Relaxed structures: Fm-3m VN(100) on R-3c AlF3(11-20)

9 cells of VN(100) on 2 of AlF3(11-20), with [011] along [1-100]; the film is strained by −4.3% and −4.5% in the plane and +2.9% along its normal. The learned potential PET-MAD placed the film on the substrate, for up to three pairs of terminations. DFT then relaxed up to 6 Å on each side of the interface, with the rest of the substrate held and the rest of the film rigid, and the same atoms of each slab alone.

The interface (32 Al, 96 F, 54 N and 54 V atoms), relaxed in r2SCAN+rVV10:
236
Lattice="-4.6015 6.9142 0 -5.3924 -6.9142 0 0 0 44.8" pbc="T T F"
F -7.16 -3.974 6.516
F -6.764 2.94 6.516
F -8.382 0.502 6.694
F -3.385 0.502 6.694
F -7.564 -1.722 7.554
F -2.567 -1.722 7.554
Al -7.66 -3.473 7.994
Al -7.545 0.018 8.03
Al -2.548 0.018 8.03
Al -7.265 3.441 7.994
F -7.348 1.727 8.637
F -2.352 1.727 8.637
F -4.212 -3.158 8.813
F -5.964 -0.304 8.816
F -0.967 -0.304 8.816
F -3.816 3.756 8.813
F -6.623 -3.1 9.373
F -8.532 -0.38 9.436
F -3.535 -0.38 9.436
F -6.228 3.814 9.373
F -5.277 -5.192 9.876
F -4.882 1.722 9.876
Al -5.17 -3.469 10.335
Al -5.02 0.002 10.345
Al -0.023 0.002 10.345
Al -4.775 3.446 10.335
F -5.103 -1.735 10.809
F -4.708 5.179 10.809
F -3.684 -3.794 11.277
F -6.51 0.338 11.277
F -1.513 0.338 11.277
F -3.289 3.12 11.277
F -6.198 -3.804 11.786
F -9.002 0.34 11.806
F -4.005 0.34 11.806
F -5.803 3.11 11.786
F -7.594 -1.728 12.262
F -2.597 -1.728 12.262
Al -2.696 -3.457 12.746
Al -7.495 0 12.746
Al -2.498 0 12.746
Al -2.301 3.457 12.746
F -7.396 1.729 13.231
F -2.4 1.729 13.231
F -4.178 -3.108 13.703
F -6.014 -0.349 13.703
F -1.017 -0.349 13.703
F -3.782 3.806 13.703
F -6.676 -3.108 14.187
F -8.512 -0.349 14.187
F -3.515 -0.349 14.187
F -6.281 3.806 14.187
F -5.294 -5.186 14.659
F -4.898 1.729 14.659
Al -5.195 -3.457 15.144
Al -4.997 0 15.144
Al 0 0 15.144
Al -4.799 3.457 15.144
F -5.096 -1.728 15.628
F -4.7 5.186 15.628
F -3.713 -3.806 16.101
F -6.479 0.349 16.101
F -1.482 0.349 16.101
F -3.317 3.108 16.101
F -6.211 -3.806 16.585
F -8.977 0.349 16.585
F -3.98 0.349 16.585
F -5.816 3.108 16.585
F -7.594 -1.728 17.057
F -2.597 -1.728 17.057
Al -2.696 -3.457 17.541
Al -7.495 0 17.541
Al -2.498 0 17.541
Al -2.301 3.457 17.541
F -7.396 1.729 18.026
F -2.4 1.729 18.026
F -4.178 -3.108 18.498
F -6.014 -0.349 18.498
F -1.017 -0.349 18.498
F -3.782 3.806 18.498
F -6.676 -3.108 18.983
F -8.512 -0.349 18.983
F -3.515 -0.349 18.983
F -6.281 3.806 18.983
F -5.294 -5.186 19.455
F -4.898 1.729 19.455
Al -5.195 -3.457 19.939
Al -4.997 0 19.939
Al 0 0 19.939
Al -4.799 3.457 19.939
F -5.078 -1.733 20.425
F -4.715 5.191 20.429
F -3.72 -3.84 20.866
F -1.478 0.379 20.863
F -6.492 0.297 20.965
F -3.316 3.147 20.978
F -3.947 0.377 21.34
F -5.844 3.075 21.342
F -6.163 -3.793 21.415
F -9.025 0.333 21.413
F -2.592 -1.729 21.776
F -7.593 -1.727 21.928
Al -2.733 -3.469 22.283
Al -2.46 0.011 22.283
Al -7.562 -3.442 22.445
Al -7.627 -0.012 22.444
F -2.32 1.738 22.845
F -7.474 1.719 22.851
F -4.177 -3.108 23.294
F -1.026 -0.349 23.304
F -6.174 -0.453 23.377
F -3.622 3.913 23.379
F -3.551 -0.354 23.625
F -6.241 3.815 23.624
F -4.895 1.73 23.684
F -6.507 -3.16 23.967
F -8.668 -0.303 23.973
Al -4.983 0.118 24.483
Al -4.813 3.341 24.485
F -5.296 -5.184 24.786
Al -4.84 -3.409 24.974
Al -0.343 -0.048 24.975
F -4.816 -1.458 25.295
F -4.971 4.916 25.296
F -3.139 -3.709 25.455
F -2.043 0.26 25.454
F -5.981 0.855 25.645
F -3.809 2.607 25.643
N -5.058 -3.342 26.906
N -0.127 -0.117 26.906
N -2.593 -1.729 27.462
N -7.944 1.327 27.492
N -1.842 2.128 27.492
V -3.087 -3.667 27.612
N -6.48 -0.992 27.555
V -2.098 0.208 27.612
N -4.096 0.524 27.552
N -5.691 2.931 27.55
N -3.306 4.448 27.553
V -5.288 -5.187 27.724
V -4.55 -1.486 27.692
V -6.013 0.89 27.741
V -3.773 2.567 27.74
V -5.237 4.942 27.692
V -6.759 -2.919 27.767
V -8.419 -0.539 27.767
V -2.593 -1.73 29.465
V -4.183 0.613 29.518
V -8.033 1.389 29.528
V -1.755 2.067 29.529
V -5.603 2.842 29.517
V -4.909 -3.249 29.622
V -6.352 -0.912 29.586
V -0.277 -0.209 29.621
V -3.435 4.369 29.586
N -2.959 -3.639 29.7
N -6.85 -2.865 29.74
N -4.473 -1.336 29.737
N -8.329 -0.593 29.74
N -2.226 0.18 29.701
N -5.314 4.792 29.736
N -5.289 -5.186 29.781
N -6.096 0.996 29.807
N -3.69 2.46 29.807
N -4.908 -3.253 31.772
N -2.592 -1.73 31.79
N -6.396 -0.979 31.798
N -0.277 -0.204 31.772
N -4.153 0.586 31.833
N -7.997 1.354 31.784
N -1.788 2.101 31.785
N -5.634 2.87 31.832
N -3.39 4.435 31.797
V -5.286 -5.185 32.045
V -2.965 -3.658 32.048
V -6.872 -2.874 32.039
V -4.447 -1.352 32.049
V -8.307 -0.585 32.039
V -2.22 0.199 32.048
V -6.117 0.967 32.041
V -3.668 2.491 32.039
V -5.337 4.811 32.05
N -5.297 -5.191 33.992
N -2.988 -3.655 33.992
V -4.91 -3.271 33.992
N -6.831 -2.887 33.992
V -2.601 -1.734 33.992
N -4.522 -1.35 33.992
V -6.444 -0.966 33.992
N -8.365 -0.582 33.992
V -0.292 -0.198 33.992
N -2.213 0.186 33.992
V -4.135 0.57 33.992
N -6.056 0.954 33.992
V -7.977 1.339 33.992
V -1.826 2.107 33.992
N -3.747 2.491 33.992
V -5.669 2.875 33.992
V -3.36 4.412 33.992
N -5.281 4.796 33.992
N -4.908 -3.276 36.062
N -2.599 -1.74 36.062
N -6.442 -0.972 36.062
N -0.291 -0.203 36.062
N -4.133 0.565 36.062
N -7.976 1.333 36.062
N -1.824 2.101 36.062
N -5.667 2.87 36.062
N -3.358 4.406 36.062
V -5.297 -5.197 36.278
V -2.988 -3.661 36.278
V -6.83 -2.892 36.278
V -4.522 -1.356 36.278
V -8.364 -0.588 36.278
V -2.213 0.181 36.278
V -6.056 0.949 36.278
V -3.747 2.485 36.278
V -5.281 4.79 36.278
V -4.905 -3.267 38.074
V -2.596 -1.731 38.074
V -6.439 -0.963 38.074
V -0.288 -0.194 38.074
V -4.13 0.574 38.074
V -7.973 1.342 38.074
V -1.821 2.11 38.074
V -5.664 2.878 38.074
V -3.355 4.415 38.074
N -5.291 -5.188 38.369
N -2.982 -3.651 38.369
N -6.825 -2.883 38.369
N -4.516 -1.347 38.369
N -8.359 -0.578 38.369
N -2.207 0.19 38.369
N -6.05 0.958 38.369
N -3.741 2.495 38.369
N -5.275 4.799 38.369

The strained slab of Fm-3m VN(100) alone (54 N and 54 V atoms), relaxed in r2SCAN+rVV10:
108
Lattice="-4.6015 6.9142 0 -5.3924 -6.9142 0 0 0 24" pbc="T T F"
N -2.5 -1.704 6.414
N -6.318 -0.947 6.412
N -0.162 -0.18 6.446
N -7.881 1.372 6.435
N -1.714 2.131 6.402
N -5.536 2.893 6.432
N -4.789 -3.249 6.452
N -4.026 0.597 6.454
N -3.26 4.443 6.451
V -5.203 -5.165 6.746
V -4.41 -1.326 6.742
V -3.615 2.514 6.746
V -2.853 -3.631 6.763
V -6.723 -2.862 6.768
V -8.223 -0.558 6.755
V -2.091 0.211 6.767
V -5.96 0.982 6.764
V -5.192 4.824 6.756
V -4.824 -3.246 8.576
V -2.455 -1.712 8.568
V -6.356 -0.936 8.567
V -0.23 -0.171 8.576
V -4.005 0.595 8.576
V -7.813 1.36 8.574
V -1.709 2.133 8.564
V -5.603 2.905 8.573
V -3.198 4.436 8.577
N -5.163 -5.179 8.714
N -2.907 -3.615 8.746
N -4.406 -1.326 8.706
N -8.281 -0.54 8.728
N -3.649 2.528 8.713
N -5.135 4.805 8.731
N -6.707 -2.865 8.766
N -2.116 0.218 8.762
N -5.913 0.968 8.752
N -4.798 -3.244 10.787
N -2.484 -1.708 10.772
N -6.328 -0.942 10.776
N -0.179 -0.171 10.784
N -4.023 0.598 10.788
N -7.861 1.367 10.778
N -1.709 2.131 10.771
N -5.554 2.9 10.78
N -3.246 4.44 10.786
V -5.174 -5.166 11.1
V -2.873 -3.627 11.101
V -6.719 -2.86 11.103
V -4.397 -1.324 11.101
V -8.246 -0.554 11.101
V -2.101 0.215 11.103
V -5.942 0.981 11.101
V -3.624 2.518 11.101
V -5.163 4.821 11.1
N -5.183 -5.162 13.038
N -2.874 -3.626 13.038
V -4.795 -3.242 13.038
N -6.716 -2.857 13.038
V -2.486 -1.705 13.038
N -4.408 -1.321 13.038
V -6.329 -0.937 13.038
N -8.25 -0.553 13.038
V -0.178 -0.169 13.038
N -2.099 0.215 13.038
V -4.02 0.6 13.038
N -5.941 0.984 13.038
V -7.863 1.368 13.038
V -1.712 2.136 13.038
N -3.633 2.52 13.038
V -5.554 2.904 13.038
V -3.245 4.441 13.038
N -5.167 4.825 13.038
N -4.794 -3.247 15.108
N -2.485 -1.711 15.108
N -6.327 -0.942 15.108
N -0.176 -0.174 15.108
N -4.019 0.594 15.108
N -7.861 1.362 15.108
N -1.71 2.131 15.108
N -5.553 2.899 15.108
N -3.244 4.435 15.108
V -5.182 -5.168 15.324
V -2.873 -3.631 15.324
V -6.716 -2.863 15.324
V -4.407 -1.327 15.324
V -8.25 -0.558 15.324
V -2.099 0.21 15.324
V -5.941 0.978 15.324
V -3.632 2.515 15.324
V -5.166 4.819 15.324
V -4.791 -3.238 17.12
V -2.482 -1.702 17.12
V -6.324 -0.934 17.12
V -0.173 -0.165 17.12
V -4.016 0.603 17.12
V -7.858 1.371 17.12
V -1.707 2.139 17.12
V -5.55 2.908 17.12
V -3.241 4.444 17.12
N -5.177 -5.159 17.415
N -2.868 -3.622 17.415
N -6.71 -2.854 17.415
N -4.402 -1.317 17.415
N -8.244 -0.549 17.415
N -2.093 0.219 17.415
N -5.935 0.987 17.415
N -3.627 2.524 17.415
N -5.161 4.829 17.415
